Relaxed crystal structures

KLaAuSb (F-43m), relaxed in r2SCAN+rVV10:
{"group": "F-43m", "cell": {"a": 7.749}, "sites": [["K", "4a", 0, 0, 0], ["La", "4b", 0.5, 0.5, 0.5], ["Au", "4c", 0.25, 0.25, 0.25], ["Sb", "4d", 0.75, 0.75, 0.75]]}

CsLaAuSb (R3m), relaxed in r2SCAN+rVV10:
{"group": "R3m", "cell": {"a": 4.917, "c": 23.227}, "sites": [["Cs", "3a", 0, 0, 0.0111], ["La", "3a", 0, 0, 0.5073], ["Sb", "3a", 0, 0, 0.2314], ["Au", "3a", 0, 0, 0.7811]]}

LaMgAuSb2 (P3m1), relaxed in r2SCAN+rVV10:
{"group": "P3m1", "cell": {"a": 4.619, "c": 7.47}, "sites": [["La", "1a", 0, 0, 0], ["Sb", "1b", "1/3", "2/3", 0.2327], ["Sb", "1c", "2/3", "1/3", 0.7354], ["Mg", "1b", "1/3", "2/3", 0.6043], ["Au", "1c", "2/3", "1/3", 0.3299]]}

LaMgAuSb2 (P3m1), relaxed in PBE0:
{"group": "P3m1", "cell": {"a": 4.637, "c": 7.471}, "sites": [["La", "1a", 0, 0, 0], ["Sb", "1b", "1/3", "2/3", 0.23], ["Sb", "1c", "2/3", "1/3", 0.7343], ["Mg", "1b", "1/3", "2/3", 0.6045], ["Au", "1c", "2/3", "1/3", 0.3305]]}

La2AcAu3Sb4 (I-42d), relaxed in r2SCAN+rVV10:
{"group": "I-42d", "cell": {"a": 10.258, "c": 10.202}, "sites": [["Ac", "4a", 0, 0, 0], ["La", "8d", 0.3754, 0.25, 0.125], ["Au", "4b", 0, 0, 0.5], ["Au", "8d", 0.8733, 0.25, 0.125], ["Sb", "16e", 0.0842, 0.3353, 0.9571]]}
